Relaxed structures: ZnTa2O6

In ZnTa2O6, one Ta atom in 8 was replaced by Ag, Cd or Pb. All runs used one cell of 36 atoms, in which the atoms and the lattice relaxed.

ZnTa2O6 (P42/mnm), relaxed in HISS:
{"group": "P4_2/mnm", "cell": {"a": 4.718, "c": 9.174}, "sites": [["O", "4f", 0.1874, 0.8126, 0.5], ["O", "8j", 0.2045, 0.7955, 0.1778], ["Ta", "4e", 0, 0, 0.3319], ["Zn", "2a", 0, 0, 0]]}

Ag substituting for Ta in ZnTa2O6 (P42/mnm), 1 in 8, relaxed in r2SCAN:
36
Lattice="-4.7237 4.7237 0 4.7291 4.7291 0 -0.0027 -4.7264 -9.1995" pbc="T T T"
O -1.469 -1.469 -9.19
O -3.251 1.473 -9.197
O 1.469 1.469 -9.19
O -1.473 3.251 -9.197
O 0.958 -0.958 -7.578
O -0.958 0.958 -7.578
O 3.775 0.954 -7.647
Ta -2.362 2.362 -7.649
Ta 2.365 2.365 -7.632
O 0.954 3.775 -7.647
O -1.402 -1.402 -6.222
Ta 0 0 -6.152
O -3.307 1.417 -6.19
O 1.402 1.402 -6.222
O -1.417 3.307 -6.19
Ag 0.003 4.726 -6.15
O 0.893 -0.893 -4.599
O -0.893 0.893 -4.599
Zn -2.362 2.362 -4.585
Zn 2.365 2.365 -4.604
O 0.912 3.817 -4.582
O -0.906 5.635 -4.582
Ta 0 0 -3.061
Ta 0.003 4.726 -3.064
O 1.403 1.403 -2.984
O -1.399 3.325 -2.959
O 3.326 3.326 -2.984
O 1.404 6.128 -2.959
O -0.961 0.961 -1.624
O -3.763 3.763 -1.624
O 0.969 3.76 -1.635
O -0.964 5.693 -1.635
Ta -2.362 2.362 -1.536
Ta 2.365 2.365 -1.537
Zn 0 0 0
Zn 0.003 4.726 -0.002

Ag substituting for Ta in ZnTa2O6 (P42/mnm), 1 in 8, relaxed in PBEsol:
36
Lattice="-4.7235 4.7235 0 4.732 4.732 0 -0.0043 -4.7278 -9.1657" pbc="T T T"
O -1.467 -1.467 -9.156
O -3.254 1.47 -9.162
O 1.467 1.467 -9.156
O -1.47 3.254 -9.162
O 0.957 -0.957 -7.555
O -0.957 0.957 -7.555
O 3.776 0.956 -7.62
Ta -2.362 2.362 -7.617
Ta 2.366 2.366 -7.603
O 0.956 3.776 -7.62
O -1.402 -1.402 -6.197
O -3.309 1.414 -6.17
O 1.402 1.402 -6.197
O -1.414 3.309 -6.17
Ta 0 0 -6.133
Ag 0.004 4.728 -6.128
O 0.896 -0.896 -4.583
O -0.896 0.896 -4.583
Zn -2.362 2.362 -4.568
Zn 2.366 2.366 -4.586
O 0.915 3.817 -4.564
O -0.906 5.638 -4.564
Ta 0 0 -3.051
Ta 0.004 4.728 -3.053
O 1.403 1.403 -2.974
O 3.33 3.33 -2.974
O -1.398 3.326 -2.948
O 1.406 6.13 -2.948
O -0.961 0.961 -1.615
O -3.762 3.762 -1.615
O 0.971 3.761 -1.628
O -0.963 5.695 -1.628
Ta -2.362 2.362 -1.531
Ta 2.366 2.366 -1.529
Zn 0 0 -0.002
Zn 0.004 4.728 -0.003

Ag substituting for Ta in ZnTa2O6 (P42/mnm), 1 in 8, relaxed in HSE06:
36
Lattice="-4.7296 4.7296 0 4.7297 4.7297 0 0 -4.7296 -9.1956" pbc="T T T"
O -1.477 -1.477 -9.183
Zn 0 0 -9.192
O 1.477 1.477 -9.183
Zn 0 4.73 -9.185
O 0.963 -0.963 -7.561
O -0.963 0.963 -7.561
O 3.779 0.95 -7.617
Ta -2.365 2.365 -7.649
Ta 2.365 2.365 -7.625
O 0.95 3.779 -7.617
O -1.4 -1.4 -6.228
O -3.325 1.405 -6.205
O 1.4 1.4 -6.228
O -1.405 3.325 -6.205
Ta 0 0 -6.144
Ag 0 4.73 -6.148
O 0.886 -0.886 -4.596
O -0.886 0.886 -4.596
Zn -2.365 2.365 -4.579
Zn 2.365 2.365 -4.611
O 0.891 3.839 -4.599
O -0.891 5.62 -4.599
Ta 0 0 -3.054
Ta 0 4.73 -3.059
O 1.402 1.402 -2.979
O 3.328 3.328 -2.979
O -1.398 3.331 -2.947
O 1.398 6.128 -2.947
O -0.966 0.966 -1.634
O -3.764 3.764 -1.634
O 0.97 3.76 -1.648
O -0.97 5.699 -1.648
Ta -2.365 2.365 -1.533
Ta 2.365 2.365 -1.544
O 1.485 1.485 0.001
O 3.245 3.245 0.001

Ag substituting for Ta in ZnTa2O6 (P42/mnm), 1 in 8, relaxed in HISS:
36
Lattice="-4.7029 4.7029 0 4.7006 4.7006 0 0.0011 -4.7018 -9.1708" pbc="T T T"
O 1.476 -3.227 -9.17
O -1.467 -1.467 -9.157
O 3.227 -1.476 -9.17
Zn 0 0 -9.169
O 1.467 1.467 -9.157
Zn -0.001 4.702 -9.152
O 3.76 0.94 -7.579
Ta -2.351 2.351 -7.627
Ta 2.35 2.35 -7.604
O 0.94 3.76 -7.579
O 0.958 -0.958 -7.542
O -0.958 0.958 -7.542
O -1.393 -1.393 -6.207
O -3.313 1.39 -6.188
O 1.393 1.393 -6.207
O -1.39 3.313 -6.188
Ta 0 0 -6.123
Ag -0.001 4.702 -6.131
O 0.882 -0.882 -4.583
O -0.882 0.882 -4.583
Zn -2.351 2.351 -4.57
Zn 2.35 2.35 -4.6
O 0.88 3.82 -4.605
O -0.883 5.583 -4.605
Ta -0.001 4.702 -3.057
Ta 0 0 -3.044
O 1.395 1.395 -2.975
O 3.306 3.306 -2.975
O -1.392 3.311 -2.945
O 1.389 6.092 -2.945
O -0.959 0.959 -1.626
O -3.744 3.744 -1.626
O 0.961 3.739 -1.645
O -0.964 5.664 -1.645
Ta -2.351 2.351 -1.528
Ta 2.35 2.35 -1.539

Cd substituting for Ta in ZnTa2O6 (P42/mnm), 1 in 8, spin-polarized, relaxed in r2SCAN:
36
Lattice="-4.7307 4.7307 0 4.7728 4.7728 0 -0.021 -4.7517 -9.2615" pbc="T T T"
O 3.767 1.006 -7.833
O 1.006 3.767 -7.833
O 0.947 -0.947 -7.656
O -0.947 0.947 -7.656
Ta -2.365 2.365 -7.722
Ta 2.386 2.386 -7.709
O -1.412 -1.412 -6.295
O 1.412 1.412 -6.295
Ta 0 0 -6.205
O -3.223 1.508 -6.206
O -1.508 3.223 -6.206
Cd 0.021 4.752 -6.185
O 0.884 -0.884 -4.636
O -0.884 0.884 -4.636
Zn -2.365 2.365 -4.595
Zn 2.386 2.386 -4.61
O 0.989 3.784 -4.455
O -0.947 5.72 -4.455
Ta 0 0 -3.096
Ta 0.021 4.752 -3.109
O 1.4 1.4 -2.952
O -1.402 3.329 -2.987
O 3.372 3.372 -2.952
O 1.444 6.175 -2.987
O -0.96 0.96 -1.642
O -3.771 3.771 -1.642
O 0.98 3.793 -1.594
O -0.938 5.71 -1.594
Ta -2.365 2.365 -1.537
Ta 2.386 2.386 -1.53
Zn 0 0 -0.019
O 1.488 1.488 -0.008
O -1.464 3.266 -0.029
O 3.284 3.284 -0.008
Zn 0.021 4.752 -0.021
O 1.507 6.237 -0.029

Cd substituting for Ta in ZnTa2O6 (P42/mnm), 1 in 8, spin-polarized, relaxed in PBEsol (doubtful):
36
Lattice="-4.7312 4.7312 0 4.7548 4.7548 0 -0.0118 -4.743 -9.2344" pbc="T T T"
O -3.262 1.469 -9.229
O -1.469 3.262 -9.229
O 3.758 0.997 -7.814
O 0.997 3.758 -7.814
Ta -2.366 2.366 -7.691
Ta 2.377 2.377 -7.683
O 0.954 -0.954 -7.621
O -0.954 0.954 -7.621
O -1.408 -1.408 -6.272
O 1.408 1.408 -6.272
Ta 0 0 -6.195
O -3.239 1.492 -6.165
O -1.492 3.239 -6.165
Cd 0.012 4.743 -6.184
O 0.887 -0.887 -4.621
O -0.887 0.887 -4.621
Zn -2.366 2.366 -4.584
Zn 2.377 2.377 -4.59
O 0.983 3.772 -4.458
O -0.96 5.714 -4.458
Ta 0 0 -3.095
Ta 0.012 4.743 -3.102
O -1.406 3.325 -2.981
O 1.429 6.161 -2.981
O 1.396 1.396 -2.946
O 3.359 3.359 -2.946
O -0.962 0.962 -1.636
O -3.769 3.769 -1.636
O 0.976 3.779 -1.608
O -0.952 5.707 -1.608
Ta -2.366 2.366 -1.533
Ta 2.377 2.377 -1.523
Zn 0 0 -0.025
O -1.462 3.27 -0.027
Zn 0.012 4.743 -0.022
O 1.485 6.216 -0.027

Pb substituting for Ta in ZnTa2O6 (P42/mnm), 1 in 8, relaxed in r2SCAN:
36
Lattice="-4.7422 4.7422 0 4.7735 4.7735 0 -0.0157 -4.7579 -9.287" pbc="T T T"
O -3.264 1.478 -9.283
O -1.478 3.264 -9.283
O 3.768 1.006 -7.854
O 1.006 3.768 -7.854
O 0.957 -0.957 -7.652
O -0.957 0.957 -7.652
Ta -2.371 2.371 -7.723
Ta 2.387 2.387 -7.743
O -1.414 -1.414 -6.319
O 1.414 1.414 -6.319
O -3.277 1.465 -6.259
O -1.465 3.277 -6.259
Ta 0 0 -6.226
Pb 0.016 4.758 -6.22
O 0.888 -0.888 -4.651
O -0.888 0.888 -4.651
Zn -2.371 2.371 -4.62
Zn 2.387 2.387 -4.613
O 0.968 3.806 -4.49
O -0.937 5.71 -4.49
Ta 0 0 -3.112
Ta 0.016 4.758 -3.066
O -1.399 3.343 -2.97
O 1.43 6.172 -2.97
O 1.396 1.396 -2.941
O 3.377 3.377 -2.941
O -0.967 0.967 -1.66
O -3.775 3.775 -1.66
O 0.984 3.789 -1.611
O -0.953 5.726 -1.611
Ta -2.371 2.371 -1.539
Ta 2.387 2.387 -1.53
Zn 0 0 -0.042
O -1.467 3.275 -0.03
Zn 0.016 4.758 -0.002
O 1.498 6.241 -0.03

Pb substituting for Ta in ZnTa2O6 (P42/mnm), 1 in 8, relaxed in PBEsol:
36
Lattice="-4.7436 4.7436 0 4.7764 4.7764 0 -0.0164 -4.76 -9.2572" pbc="T T T"
Zn 0 0 -9.256
O -3.267 1.477 -9.252
O -1.477 3.267 -9.252
O 3.769 1.008 -7.841
O 1.008 3.769 -7.841
Ta -2.372 2.372 -7.704
Ta 2.388 2.388 -7.717
O 0.958 -0.958 -7.63
O -0.958 0.958 -7.63
O -1.414 -1.414 -6.3
O 1.414 1.414 -6.3
Ta 0 0 -6.206
O -3.275 1.468 -6.232
O -1.468 3.275 -6.232
Pb 0.016 4.76 -6.201
O 0.89 -0.89 -4.637
O -0.89 0.89 -4.637
Zn -2.372 2.372 -4.6
Zn 2.388 2.388 -4.601
O 0.975 3.801 -4.469
O -0.942 5.719 -4.469
Ta 0 0 -3.103
Ta 0.016 4.76 -3.052
O -1.397 3.346 -2.959
O 1.43 6.174 -2.959
O 1.396 1.396 -2.929
O 3.381 3.381 -2.929
O -0.968 0.968 -1.657
O -3.775 3.775 -1.657
O 0.986 3.791 -1.602
O -0.953 5.729 -1.602
Ta -2.372 2.372 -1.533
Ta 2.388 2.388 -1.528
Zn 0 0 -0.049
O -1.465 3.278 -0.03
O 1.498 6.242 -0.03

Pb substituting for Ta in ZnTa2O6 (P42/mnm), 1 in 8, relaxed in HSE06:
36
Lattice="-4.7499 4.7499 0 4.7774 4.7774 0 -0.0138 -4.7637 -9.2872" pbc="T T T"
O 1.489 -3.261 -9.286
O 3.261 -1.489 -9.286
Zn 0 0 -9.285
O 3.768 1.01 -7.822
O 1.01 3.768 -7.822
Ta -2.375 2.375 -7.711
Ta 2.389 2.389 -7.737
O 0.961 -0.961 -7.643
O -0.961 0.961 -7.643
O -1.413 -1.413 -6.323
O 1.413 1.413 -6.323
O -3.288 1.462 -6.272
O -1.462 3.288 -6.272
Ta 0 0 -6.231
Pb 0.014 4.764 -6.224
O 0.882 -0.882 -4.653
O -0.882 0.882 -4.653
Zn -2.375 2.375 -4.627
Zn 2.389 2.389 -4.616
O 0.955 3.823 -4.5
O -0.927 5.705 -4.5
Ta 0 0 -3.113
Ta 0.014 4.764 -3.067
O -1.397 3.353 -2.961
O 1.424 6.174 -2.961
O 1.397 1.397 -2.936
O 3.381 3.381 -2.936
O -0.975 0.975 -1.685
O -3.775 3.775 -1.685
O 0.987 3.791 -1.623
O -0.959 5.737 -1.623
Ta -2.375 2.375 -1.535
Ta 2.389 2.389 -1.524
Zn 0 0 -0.029
O -1.48 3.27 -0.03
O 1.507 6.257 -0.03
